Relaxed structures from a DFT study of Co on Ge's site at the 90° Shockley partial in Ge (Fd-3m)

They can include metastable forms and reference structures, such as a clean host or a free molecule. Learned potentials proposed many of the starting structures, and made any amorphous part.

The defect in the dipole's cell (CoGe575, charge -1, net moment 2 μB), relaxed in r2SCAN:
576
Lattice="19.6782 -19.7375 0.0104 21.9969 19.7375 -0.0297 0 0 16.0607" pbc="T T T"
Ge 20.499 -16.855 0.01
Ge 22.781 -16.017 0.012
Ge 15.727 -13.57 0.007
Ge 22.693 -13.559 0.01
Ge 18.047 -12.74 0.011
Ge 24.972 -12.692 0.01
Ge 11.005 -10.302 0.013
Ge 18.021 -10.272 0.01
Ge 24.949 -10.25 0.008
Ge 20.344 -9.45 0.01
Ge 20.381 -6.988 0.013
Ge 27.275 -6.995 0.005
Ge 15.736 -6.16 0.004
Ge 22.705 -6.161 0.01
Ge 29.583 -6.206 0.033
Ge 8.612 -6.143 0.007
Ge 29.607 -3.767 0.037
Ge 15.842 -3.69 0.006
Ge 22.824 -3.702 0.013
Ge 3.825 -2.876 0.017
Ge 18.218 -2.88 0.007
Ge 25.152 -2.871 -0.005
Ge 18.536 -0.427 0.013
Ge 25.49 -0.422 -0.012
Ge 1.119 0.415 0.022
Ge 20.873 0.414 -0.006
Ge 35.502 2.815 -0.012
Ge 7.671 2.918 -0.004
Ge 21.161 2.868 0.005
Ge 14.36 3.017 0.02
Ge 30.581 3.564 0.027
Ge 23.51 3.697 0.002
Ge 37.809 3.7 -0.014
Ge 16.664 3.761 0.007
Ge 30.639 6.071 0.008
Ge 16.722 6.198 0.008
Ge 23.613 6.16 0.001
Ge 32.986 6.926 -0.016
Ge 19.028 7.004 0.001
Ge 25.954 6.974 0.002
Ge 25.982 9.444 -0.003
Ge 12.158 9.454 -0.011
Ge 19.046 9.452 0
Ge 14.457 10.251 0.022
Ge 21.35 10.281 -0.008
Ge 28.316 10.26 0.006
Ge 14.426 12.683 0.05
Ge 21.312 12.739 -0.013
Ge 28.289 12.739 -0.007
Ge 16.712 13.506 -0.021
Ge 23.617 13.565 -0.015
Ge 23.518 16.026 -0.019
Ge 3.487 -0.413 0.078
Ge 7.948 0.449 0.072
Ge 31.913 -3.013 0.158
Ge 13.929 0.639 0.278
Ge 32.43 -0.661 0.668
Ge 11.608 0.648 1.308
Ge 34.756 -0.627 1.705
Ge 11.044 2.999 1.845
Ge 12.2 -6.083 1.943
Ge 12.238 -3.578 1.877
Ge 28.744 -0.436 1.939
Ge 8.716 7.067 1.942
Ge 17.034 -16.855 2.011
Ge 19.331 -16.016 2.018
Ge 19.23 -13.558 2.015
Ge 26.123 -13.526 2.001
Ge 14.498 -12.798 2.014
Ge 21.534 -12.732 2.015
Ge 14.501 -10.3 2.008
Ge 21.504 -10.274 2.014
Ge 28.378 -10.25 1.988
Ge 16.84 -9.465 2.02
Ge 30.695 -9.504 2.011
Ge 9.837 -9.438 2.022
Ge 23.807 -9.437 2.017
Ge 30.688 -7.088 2.019
Ge 16.879 -6.984 2.024
Ge 23.839 -6.985 2.017
Ge 9.845 -6.927 2.01
Ge 19.225 -6.17 2.022
Ge 26.148 -6.164 2.01
Ge 5.031 -3.687 2.03
Ge 19.337 -3.703 2.028
Ge 26.241 -3.71 2.011
Ge 35.219 -3.013 2.001
Ge 21.687 -2.876 2.017
Ge 28.553 -2.906 2.047
Ge 7.355 -2.826 2.042
Ge 14.685 -2.818 1.991
Ge 21.954 -0.419 2.014
Ge 17.5 0.42 2.043
Ge 24.31 0.408 1.974
Ge 39.338 0.415 1.957
Ge 4.261 2.887 2.013
Ge 17.724 2.877 2.019
Ge 24.652 2.859 2.008
Ge 34.155 3.523 1.99
Ge 27.047 3.644 1.99
Ge 20.046 3.702 2.014
Ge 6.506 3.769 1.981
Ge 13.274 3.895 2.002
Ge 34.152 6.047 1.986
Ge 27.124 6.125 2
Ge 20.148 6.16 2.009
Ge 13.3 6.3 2.014
Ge 29.486 6.918 2.031
Ge 15.61 7.03 2.016
Ge 22.468 6.993 2.006
Ge 29.506 9.424 2.011
Ge 15.611 9.457 2.024
Ge 22.499 9.456 2.003
Ge 17.903 10.278 2.007
Ge 24.82 10.282 2
Ge 17.861 12.723 2
Ge 24.793 12.749 1.997
Ge 20.148 13.556 1.994
Ge 27.114 13.582 1.999
Ge 20.044 16.007 1.981
Ge 22.322 16.848 1.984
Ge 21.995 19.309 1.985
Ge 32.974 -6.29 2.102
Ge 15.184 -0.387 2.088
Ge 4.663 0.436 2.084
Ge 31.692 2.75 2.095
Ge 32.964 -3.868 2.157
Ge 7.08 -0.355 2.196
Ge 31.049 0.348 2.392
Ge 11.747 -0.357 3.614
Ge 35.756 0.351 3.8
Ge 11.135 -2.765 3.912
Ge 38.169 -0.438 3.92
Ge 27.654 0.375 3.948
Ge 9.886 3.853 3.865
Ge 9.873 6.276 3.925
Ge 20.506 -16.85 4.025
Ge 22.786 -16.01 4.029
Ge 15.724 -13.584 4.016
Ge 22.688 -13.559 4.024
Ge 18.045 -12.751 4.021
Ge 24.976 -12.727 4.019
Ge 11.005 -10.305 4.024
Ge 18.022 -10.284 4.022
Ge 24.94 -10.283 4.019
Ge 20.344 -9.46 4.022
Ge 27.233 -9.465 4.003
Ge 13.334 -9.43 4.007
Ge 20.381 -6.998 4.024
Ge 27.235 -7.038 4.016
Ge 13.354 -6.924 3.986
Ge 29.546 -6.309 4.016
Ge 22.701 -6.166 4.023
Ge 8.683 -6.054 4.029
Ge 15.717 -6.131 4.03
Ge 29.568 -3.903 4.029
Ge 36.334 -3.77 4.033
Ge 22.808 -3.708 4.023
Ge 15.795 -3.649 4.039
Ge 8.671 -3.532 4.023
Ge 3.795 -2.886 4.026
Ge 18.191 -2.866 4.037
Ge 25.13 -2.886 4.018
Ge 3.465 -0.422 4.029
Ge 25.341 -0.427 4.009
Ge 1.134 0.424 3.997
Ge 28.153 2.809 4.037
Ge 35.48 2.822 3.967
Ge 14.298 2.905 3.986
Ge 21.165 2.87 4.024
Ge 7.62 3.017 4.016
Ge 16.611 3.706 4.023
Ge 23.512 3.702 4.013
Ge 37.802 3.683 3.981
Ge 16.701 6.159 4.022
Ge 23.62 6.169 4.012
Ge 32.993 6.921 4.005
Ge 19.011 6.979 4.016
Ge 25.965 6.985 4.002
Ge 12.162 7.066 4.021
Ge 19.037 9.432 4.01
Ge 12.156 9.483 4.029
Ge 25.999 9.464 4.004
Ge 14.469 10.238 4.042
Ge 21.339 10.269 4.011
Ge 28.339 10.298 4.008
Ge 21.303 12.727 4.003
Ge 28.337 12.794 4.002
Ge 16.718 13.524 4.019
Ge 23.604 13.556 4
Ge 23.498 16.013 3.992
Ge 18.9 16.848 3.991
Ge 18.498 -0.411 4.099
Ge 14.044 0.442 4.07
Ge 20.864 0.416 4.053
Ge 30.6 3.568 4.135
Ge 30.64 6.075 4.073
Ge 14.452 12.658 4.073
Ge 31.799 -3.01 4.169
Ge 8.047 0.628 4.301
Ge 31.226 -0.656 4.688
Ge 10.358 0.638 5.344
Ge 28.918 -0.647 5.747
Ge 34.896 -0.451 5.923
Ge 39.345 0.411 5.928
Ge 10.921 2.98 5.874
Ge 17.013 -16.863 6.024
Ge 19.316 -16.028 6.032
Ge 19.222 -13.567 6.033
Ge 26.121 -13.51 6.042
Ge 14.55 -12.742 6.023
Ge 21.527 -12.741 6.033
Ge 14.528 -10.263 6.012
Ge 21.494 -10.284 6.033
Ge 28.385 -10.258 6.006
Ge 23.798 -9.456 6.027
Ge 30.685 -9.462 6.041
Ge 9.837 -9.442 6.033
Ge 16.862 -9.446 6.027
Ge 16.896 -6.977 6.026
Ge 23.821 -7.007 6.032
Ge 30.679 -7.04 6.049
Ge 9.845 -6.936 6.033
Ge 19.239 -6.166 6.031
Ge 26.127 -6.202 6.026
Ge 12.195 -6.09 6.011
Ge 26.188 -3.766 6.031
Ge 5.012 -3.708 6.024
Ge 19.352 -3.704 6.033
Ge 12.226 -3.587 5.989
Ge 28.492 -3.025 6.015
Ge 21.7 -2.874 6.035
Ge 35.169 -2.921 6.016
Ge 7.315 -2.821 6.018
Ge 21.988 -0.421 6.048
Ge 24.319 0.422 6.038
Ge 4.265 2.9 6.027
Ge 17.71 2.871 6.037
Ge 24.636 2.876 6.03
Ge 13.234 3.737 6.003
Ge 20.042 3.695 6.031
Ge 27.008 3.689 6.023
Ge 34.309 3.662 6.014
Ge 6.516 3.793 6.044
Ge 34.228 6.14 6.007
Ge 13.269 6.182 6.011
Ge 20.145 6.157 6.026
Ge 27.108 6.159 6.02
Ge 8.731 7.047 5.96
Ge 15.577 6.982 6.031
Ge 22.469 6.983 6.022
Ge 29.463 6.966 6.045
Ge 15.597 9.42 6.044
Ge 22.498 9.447 6.017
Ge 29.497 9.454 6.024
Ge 17.896 10.245 6.019
Ge 24.818 10.272 6.012
Ge 17.869 12.688 6.011
Ge 24.785 12.738 6.006
Ge 20.147 13.555 6.01
Ge 27.105 13.564 6.007
Ge 20.058 16.014 6.002
Ge 22.338 16.853 6.003
Ge 22.032 19.32 5.974
Ge 32.98 -6.271 6.081
Ge 32.954 -3.849 6.127
Ge 14.642 -2.816 6.075
Ge 6.797 -0.384 6.128
Ge 4.49 0.432 6.064
Ge 17.334 0.426 6.114
Ge 31.986 2.798 6.122
Ge 14.904 -0.348 6.213
Ge 32.616 0.381 6.387
Ge 10.227 -0.39 7.623
Ge 27.952 0.343 7.844
Ge 10.853 -2.802 7.918
Ge 36.038 0.382 7.902
Ge 9.888 3.841 7.915
Ge 20.498 -16.854 8.043
Ge 22.78 -16.017 8.043
Ge 15.734 -13.563 8.038
Ge 22.693 -13.558 8.041
Ge 18.052 -12.735 8.042
Ge 24.972 -12.691 8.04
Ge 11.01 -10.294 8.043
Ge 18.025 -10.267 8.041
Ge 24.949 -10.249 8.039
Ge 13.347 -9.452 8.023
Ge 20.347 -9.447 8.041
Ge 27.251 -9.43 8.015
Ge 13.383 -6.963 8.002
Ge 20.383 -6.984 8.045
Ge 27.272 -6.99 8.035
Ge 15.74 -6.157 8.037
Ge 22.708 -6.159 8.043
Ge 8.612 -6.142 8.037
Ge 36.323 -3.799 7.998
Ge 8.528 -3.666 8.027
Ge 15.847 -3.688 8.041
Ge 22.821 -3.696 8.048
Ge 3.825 -2.875 8.049
Ge 18.224 -2.878 8.046
Ge 25.155 -2.874 8.043
Ge 25.535 -0.428 7.973
Ge 38.339 -0.435 7.971
Ge 28.21 2.813 7.985
Ge 35.522 2.821 8.023
Ge 7.67 2.918 8.027
Ge 21.163 2.868 8.043
Ge 23.511 3.697 8.045
Ge 37.823 3.707 8.018
Ge 16.663 3.762 8.04
Ge 30.649 6.093 8.033
Ge 16.722 6.198 8.041
Ge 23.613 6.161 8.035
Ge 9.864 6.262 7.97
Ge 32.998 6.938 8.013
Ge 12.164 7.034 8.012
Ge 19.027 7.005 8.033
Ge 25.952 6.982 8.03
Ge 25.98 9.45 8.025
Ge 12.158 9.454 8.02
Ge 19.047 9.453 8.032
Ge 14.46 10.246 8.049
Ge 21.35 10.283 8.024
Ge 28.315 10.264 8.035
Ge 21.312 12.74 8.019
Ge 28.289 12.742 8.022
Ge 16.719 13.504 8.008
Ge 23.617 13.567 8.017
Ge 23.519 16.027 8.014
Ge 18.893 16.834 8.005
Ge 29.58 -6.19 8.053
Ge 29.61 -3.743 8.069
Ge 3.486 -0.412 8.111
Ge 18.548 -0.426 8.059
Ge 1.117 0.415 8.059
Ge 7.946 0.449 8.102
Ge 20.893 0.413 8.053
Ge 14.359 3.016 8.052
Ge 30.622 3.591 8.055
Ge 14.435 12.675 8.077
Ge 31.925 -2.996 8.166
Ge 13.926 0.638 8.311
Ge 32.495 -0.65 8.652
Ge 11.604 0.648 9.338
Ge 34.788 -0.639 9.721
Ge 12.238 -3.576 9.907
Ge 11.042 3 9.875
Ge 17.037 -16.854 10.048
Ge 19.232 -13.556 10.048
Ge 26.123 -13.525 10.033
Ge 14.505 -12.791 10.044
Ge 21.535 -12.729 10.047
Ge 14.506 -10.294 10.04
Ge 21.507 -10.27 10.046
Ge 28.376 -10.247 10.019
Ge 30.69 -9.495 10.035
Ge 23.81 -9.433 10.049
Ge 30.681 -7.076 10.046
Ge 9.846 -6.923 10.04
Ge 26.155 -6.156 10.045
Ge 12.201 -6.081 9.974
Ge 35.221 -3.026 10.023
Ge 14.685 -2.817 10.023
Ge 28.824 -0.424 9.976
Ge 24.437 0.399 10.034
Ge 39.346 0.417 10.014
Ge 4.26 2.888 10.045
Ge 24.681 2.86 10.039
Ge 34.169 3.536 10.018
Ge 20.047 3.704 10.049
Ge 27.067 3.657 10.023
Ge 6.506 3.769 10.012
Ge 13.272 3.896 10.032
Ge 27.131 6.137 10.023
Ge 34.161 6.057 10.016
Ge 20.148 6.161 10.041
Ge 13.299 6.301 10.045
Ge 15.609 7.032 10.047
Ge 22.469 6.993 10.04
Ge 8.715 7.069 9.972
Ge 29.509 9.431 10.039
Ge 22.5 9.456 10.035
Ge 17.902 10.279 10.038
Ge 24.821 10.281 10.032
Ge 17.861 12.723 10.033
Ge 24.793 12.748 10.029
Ge 20.148 13.556 10.028
Ge 27.114 13.582 10.031
Ge 20.045 16.007 10.017
Ge 22.323 16.848 10.019
Ge 22.001 19.31 10.03
Ge 19.332 -16.015 10.052
Ge 16.846 -9.459 10.051
Ge 9.841 -9.433 10.052
Ge 16.887 -6.979 10.057
Ge 23.846 -6.979 10.05
Ge 32.974 -6.296 10.118
Ge 19.234 -6.165 10.056
Ge 5.031 -3.687 10.062
Ge 19.354 -3.697 10.065
Ge 26.262 -3.7 10.056
Ge 21.711 -2.87 10.063
Ge 28.576 -2.895 10.096
Ge 7.354 -2.826 10.073
Ge 15.183 -0.386 10.121
Ge 22.033 -0.418 10.056
Ge 4.663 0.436 10.117
Ge 17.499 0.422 10.079
Ge 31.714 2.768 10.123
Ge 17.724 2.879 10.052
Ge 29.494 6.929 10.059
Ge 15.61 9.459 10.056
Ge 32.962 -3.879 10.167
Ge 7.079 -0.355 10.227
Ge 31.136 0.355 10.371
Ge 11.743 -0.357 11.643
Ge 35.709 0.34 11.846
Ge 11.133 -2.765 11.942
Ge 9.886 3.854 11.895
Ge 15.721 -13.587 12.048
Ge 27.23 -9.462 12.035
Ge 13.338 -9.424 12.038
Ge 13.357 -6.92 12.017
Ge 29.538 -6.298 12.046
Ge 38.14 -0.44 11.962
Ge 1.138 0.424 12.037
Ge 35.468 2.817 12.005
Ge 14.296 2.906 12.016
Ge 7.619 3.017 12.046
Ge 23.527 3.696 12.043
Ge 37.794 3.679 12.015
Ge 23.626 6.164 12.04
Ge 9.871 6.277 11.955
Ge 33.001 6.934 12.034
Ge 19.01 6.982 12.046
Ge 25.972 6.979 12.034
Ge 12.159 7.07 12.048
Ge 19.036 9.434 12.041
Ge 26.002 9.459 12.034
Ge 21.339 10.27 12.042
Ge 28.341 10.296 12.04
Ge 21.302 12.727 12.036
Ge 28.338 12.793 12.033
Ge 23.605 13.554 12.033
Ge 23.498 16.012 12.026
Ge 18.89 16.848 12.023
Ge 20.507 -16.85 12.059
Ge 22.786 -16.009 12.062
Ge 22.688 -13.558 12.055
Ge 18.043 -12.751 12.053
Ge 24.975 -12.726 12.051
Ge 11.011 -10.297 12.054
Ge 18.026 -10.282 12.053
Ge 24.94 -10.283 12.051
Ge 20.349 -9.455 12.054
Ge 20.394 -6.991 12.057
Ge 27.236 -7.035 12.053
Ge 22.718 -6.154 12.06
Ge 8.683 -6.055 12.06
Ge 15.72 -6.128 12.06
Ge 29.562 -3.894 12.101
Ge 36.325 -3.775 12.063
Ge 22.851 -3.695 12.066
Ge 15.799 -3.647 12.069
Ge 8.671 -3.533 12.053
Ge 3.795 -2.887 12.059
Ge 18.196 -2.863 12.068
Ge 25.188 -2.869 12.082
Ge 3.467 -0.423 12.065
Ge 18.515 -0.41 12.123
Ge 25.522 -0.419 12.086
Ge 14.038 0.444 12.099
Ge 20.891 0.414 12.074
Ge 27.91 0.394 12.084
Ge 28.196 2.848 12.066
Ge 21.176 2.87 12.051
Ge 16.609 3.709 12.053
Ge 30.653 6.094 12.099
Ge 16.7 6.162 12.053
Ge 12.151 9.489 12.055
Ge 14.464 10.243 12.072
Ge 14.442 12.664 12.103
Ge 16.712 13.52 12.05
Ge 31.808 -3.028 12.167
Ge 30.617 3.599 12.159
Ge 8.048 0.628 12.331
Ge 31.029 -0.732 12.612
Ge 10.359 0.639 13.375
Co 29.024 -0.531 13.905
Ge 34.767 -0.479 13.944
Ge 10.921 2.981 13.904
Ge 14.524 -10.268 14.043
Ge 28.383 -10.26 14.036
Ge 12.195 -6.09 14.041
Ge 12.225 -3.587 14.018
Ge 35.15 -2.932 14.045
Ge 7.316 -2.822 14.049
Ge 39.328 0.408 13.961
Ge 34.279 3.646 14.047
Ge 13.233 3.74 14.032
Ge 34.215 6.128 14.038
Ge 13.267 6.186 14.04
Ge 8.73 7.046 13.991
Ge 22.471 6.982 14.049
Ge 22.499 9.445 14.046
Ge 17.894 10.246 14.05
Ge 24.821 10.266 14.043
Ge 17.864 12.689 14.043
Ge 24.787 12.733 14.037
Ge 20.143 13.555 14.04
Ge 27.106 13.562 14.039
Ge 20.05 16.014 14.032
Ge 22.332 16.852 14.033
Ge 22.022 19.318 14.007
Ge 17.008 -16.864 14.056
Ge 19.313 -16.027 14.063
Ge 19.222 -13.565 14.064
Ge 26.121 -13.511 14.072
Ge 14.54 -12.75 14.055
Ge 21.528 -12.736 14.064
Ge 21.502 -10.276 14.065
Ge 30.682 -9.463 14.071
Ge 9.838 -9.443 14.064
Ge 16.859 -9.449 14.057
Ge 23.807 -9.441 14.059
Ge 16.897 -6.979 14.056
Ge 23.848 -6.986 14.066
Ge 30.669 -7.044 14.077
Ge 9.845 -6.937 14.063
Ge 32.966 -6.269 14.113
Ge 19.24 -6.166 14.06
Ge 26.156 -6.157 14.064
Ge 5.013 -3.71 14.055
Ge 19.358 -3.704 14.06
Ge 26.312 -3.711 14.081
Ge 21.709 -2.872 14.063
Ge 14.64 -2.815 14.102
Ge 28.609 -2.829 14.084
Ge 22.013 -0.42 14.067
Ge 4.496 0.432 14.095
Ge 17.331 0.427 14.131
Ge 24.356 0.412 14.059
Ge 4.267 2.9 14.058
Ge 17.711 2.872 14.063
Ge 24.653 2.868 14.057
Ge 20.044 3.695 14.054
Ge 27.025 3.682 14.062
Ge 6.517 3.793 14.075
Ge 20.146 6.157 14.053
Ge 27.113 6.151 14.054
Ge 15.574 6.986 14.061
Ge 29.466 6.962 14.077
Ge 15.592 9.426 14.075
Ge 29.498 9.45 14.056
Ge 32.933 -3.848 14.156
Ge 6.801 -0.384 14.159
Ge 14.902 -0.347 14.237
Ge 31.948 2.775 14.153
Ge 32.416 0.32 14.414
Ge 10.229 -0.39 15.655
Ge 27.893 0.264 15.82
Ge 10.853 -2.802 15.948
Ge 35.964 0.37 15.904
Ge 9.889 3.841 15.946
Ge 27.25 -9.433 16.046
Ge 13.38 -6.968 16.031
Ge 36.311 -3.796 16.031
Ge 38.288 -0.44 15.988
Ge 28.174 2.748 16.032
Ge 9.864 6.262 16
Ge 12.164 7.034 16.043
Ge 18.882 16.834 16.034
Ge 13.342 -9.458 16.053
Ge 8.528 -3.667 16.058
